Relaxed surfaces of LiTlSe2 (I-42d)

Miller indices refer to the conventional cell with roughly a = 6.1 Å, c = 11.9 Å. A slab's termination, or an adsorbate's site, needn't be the most stable one. Unless it was free, the lattice is the bulk crystal's, which may come from another functional.

A (110) slab (6 Li, 12 Se and 6 Tl atoms), relaxed in r2SCAN:
24
Lattice="7.3857 0 0 -2.4761 6.9582 0 0 0 25.1952" pbc="T T F"
Se 2.316 6.017 7.027
Se 0.032 2.659 7.187
Li 2.372 3.616 7.659
Tl 6.939 0.127 7.759
Li 1.295 6.85 9.193
Se 3.759 2.471 9.412
Tl -1.163 3.516 9.404
Se -1.133 6.18 9.493
Se 2.549 6.108 11.37
Se 0.029 2.537 11.603
Tl 2.548 3.438 11.603
Li -2.413 6.941 11.576
Li -1.175 3.462 13.619
Se -1.209 6.016 13.592
Tl 1.309 6.917 13.592
Se 3.787 2.629 13.825
Se 0.105 2.7 15.702
Tl 0.076 0.037 15.791
Se 2.521 5.95 15.783
Li 2.533 3.371 16.002
Tl 5.701 3.606 17.436
Li 3.61 0.137 17.536
Se -1.206 6.138 18.009
Se 3.554 2.538 18.169

A (103) slab (16 Li, 32 Se and 16 Tl atoms), relaxed in r2SCAN:
64
Lattice="6.0217 0 0 0 21.726 0 0 0 27.7809" pbc="T T F"
Se 2.23 6.505 7.629
Se 4.395 0.528 7.819
Tl 4.856 19.375 7.87
Se 1.447 11.115 8.071
Se 3.9 5.096 8.479
Se 1.478 15.412 8.509
Li 0.694 0.49 8.597
Tl 2.766 8.946 8.584
Li 2.76 13.293 8.736
Li 6.02 6.481 9.299
Li 2.552 17.469 9.44
Se 1.513 19.828 9.421
Tl 3.275 0.079 10.129
Se 4.814 8.597 10.142
Tl 0.039 11.005 10.395
Se 1.452 2.064 10.565
Se 4.423 13.022 10.635
Tl 0.133 15.157 10.669
Tl 2.892 4.275 10.907
Se 4.553 17.301 11.097
Se 1.422 6.456 11.4
Li 0.151 19.302 11.513
Li 3.082 8.3 12.072
Se 4.762 21.336 12.271
Se 1.713 10.463 12.388
Li 0.088 1.735 12.681
Li 3.064 12.606 12.773
Se 4.52 3.728 12.984
Se 1.51 14.627 12.963
Tl 3.108 16.737 13.269
Tl 5.983 5.877 13.585
Se 1.448 18.817 13.644
Se 4.459 7.981 14.137
Tl 2.973 20.921 14.196
Tl 0.097 10.061 14.512
Se 1.509 1.344 14.797
Se 4.521 12.171 14.818
Li 0.053 14.192 15.008
Li 3.099 3.337 15.1
Se 4.724 16.335 15.393
Se 1.752 5.462 15.51
Li 0.071 18.498 15.709
Li 3.162 7.496 16.268
Se 4.433 20.342 16.381
Se 1.542 9.497 16.684
Tl 5.903 0.797 16.874
Tl 3.143 11.641 17.112
Se 1.412 13.776 17.146
Se 4.462 3.008 17.216
Tl 3.049 15.793 17.386
Se 1.803 18.201 17.639
Tl 0.264 4.993 17.652
Li 5.563 9.329 18.34
Se 4.523 6.97 18.36
Li 3.01 20.317 18.482
Li 5.771 13.505 19.045
Li 3.705 4.582 19.184
Tl 5.777 17.852 19.197
Se 4.489 11.386 19.272
Se 0.889 21.702 19.302
Se 4.458 15.683 19.71
Tl 1.845 7.423 19.911
Se 1.384 4.544 19.962
Se 5.241 20.293 20.152

A (101) slab (6 Li, 12 Se and 6 Tl atoms), relaxed in r2SCAN with the first 10 atoms held:
24
Lattice="6.0217 0 0 -3.0108 6.7441 0 0 0 29.9864" pbc="T T F"
Se 1.505 6.03 12.01
Li 3.011 4.056 12.588
Se 1.612 2.034 13.262
Li 3.011 0.012 13.935
Se -1.505 4.781 14.514
Tl 0 2.712 15.282
Se 4.41 0.69 15.956
Tl 3.011 5.412 16.629
Se 1.505 3.342 17.398
Li 3.011 1.367 17.977
Se 1.299 4.644 7.601
Li 3.036 6.277 7.728
Li 2.693 2.951 8.782
Se 1.558 0.74 9.173
Tl 0.146 5.356 9.805
Se 4.435 3.416 10.562
Tl -0.026 1.363 11.26
Se -1.458 6.122 18.667
Li 0.011 4.185 19.351
Se 4.617 2.091 19.848
Tl 2.966 6.653 20.774
Tl 2.587 2.542 21.442
Se 1.267 4.778 21.555
Se 1.619 0.525 22.727

A (102) slab (10 Li, 20 Se and 10 Tl atoms), relaxed in r2SCAN:
40
Lattice="6.0217 0 0 0 17.0503 0 0 0 23.0756" pbc="T T F"
Se 1.54 8.436 6.968
Se 1.347 12.702 7.089
Se 1.488 4.143 7.179
Se 1.533 16.911 7.191
Li 2.797 6.363 7.418
Li 2.711 10.589 7.403
Tl 2.728 14.604 7.937
Tl 2.735 1.999 7.997
Tl 0.215 8.537 9.143
Se 4.598 10.701 9.149
Se 4.46 6.451 9.318
Li 0.123 12.699 9.329
Tl 0.042 4.392 9.424
Li 0.083 16.976 9.356
Se 4.729 14.876 9.574
Se 4.706 2.04 9.682
Tl 3.109 10.64 11.315
Li 3.057 6.468 11.411
Se 1.51 0.03 11.517
Se 1.694 4.267 11.538
Se 1.503 12.792 11.538
Se 1.51 8.504 11.558
Li 3.057 2.067 11.665
Tl 3.109 14.945 11.761
Se 4.706 6.494 13.393
Se 4.729 10.709 13.502
Tl 0.042 4.142 13.651
Li 0.083 8.609 13.719
Li 0.123 12.885 13.747
Se 4.46 2.083 13.758
Se 4.598 14.883 13.926
Tl 0.215 17.048 13.932
Tl 2.735 6.536 15.079
Tl 2.728 10.98 15.138
Li 2.797 2.172 15.657
Li 2.711 14.996 15.672
Se 1.488 4.392 15.896
Se 1.533 8.674 15.884
Se 1.347 12.882 15.987
Se 1.54 0.098 16.108

A (001) slab (12 Li, 24 Se and 12 Tl atoms), relaxed in r2SCAN:
48
Lattice="6.0217 0 0 0 12.0434 0 0 0 32.5041" pbc="T T F"
Se 3.843 2.246 7.221
Se 2.147 3.88 7.248
Tl 0.937 10.09 8.622
Tl 6.013 3.059 8.82
Li 3.301 0.516 9.05
Li 2.831 5.679 9.007
Se 1.554 7.566 9.989
Se 4.382 10.537 10.019
Se 1.394 1.363 10.327
Se 4.504 4.563 10.405
Li 3.01 8.971 11.542
Li 2.906 2.981 11.729
Tl 0.106 6.267 11.735
Tl 5.74 11.866 11.846
Se 1.474 4.486 13.219
Se 4.494 7.735 13.242
Se 1.466 10.362 13.199
Se 4.386 1.588 13.283
Li 5.964 3.035 14.685
Tl 3.027 6.047 14.714
Li 6.01 9.045 14.793
Tl 2.873 12.008 14.784
Se 4.572 4.497 16.243
Se 1.259 1.505 16.252
Se 1.411 7.527 16.252
Se 4.572 10.557 16.261
Tl 2.873 3.047 17.72
Li 6.01 6.009 17.711
Tl 3.027 9.007 17.79
Li 5.964 12.019 17.819
Se 4.386 1.423 19.221
Se 1.466 4.692 19.305
Se 4.494 7.319 19.262
Se 1.474 10.568 19.286
Tl 5.74 3.188 20.658
Li 2.906 0.029 20.775
Tl 0.106 8.787 20.769
Li 3.01 6.084 20.962
Se 4.504 10.491 22.099
Se 1.394 1.648 22.177
Se 4.382 4.517 22.485
Se 1.554 7.488 22.515
Li 3.301 2.495 23.454
Li 2.831 9.376 23.497
Tl 6.013 11.996 23.684
Tl 0.937 4.964 23.882
Se 3.843 0.765 25.283
Se 2.147 11.174 25.256
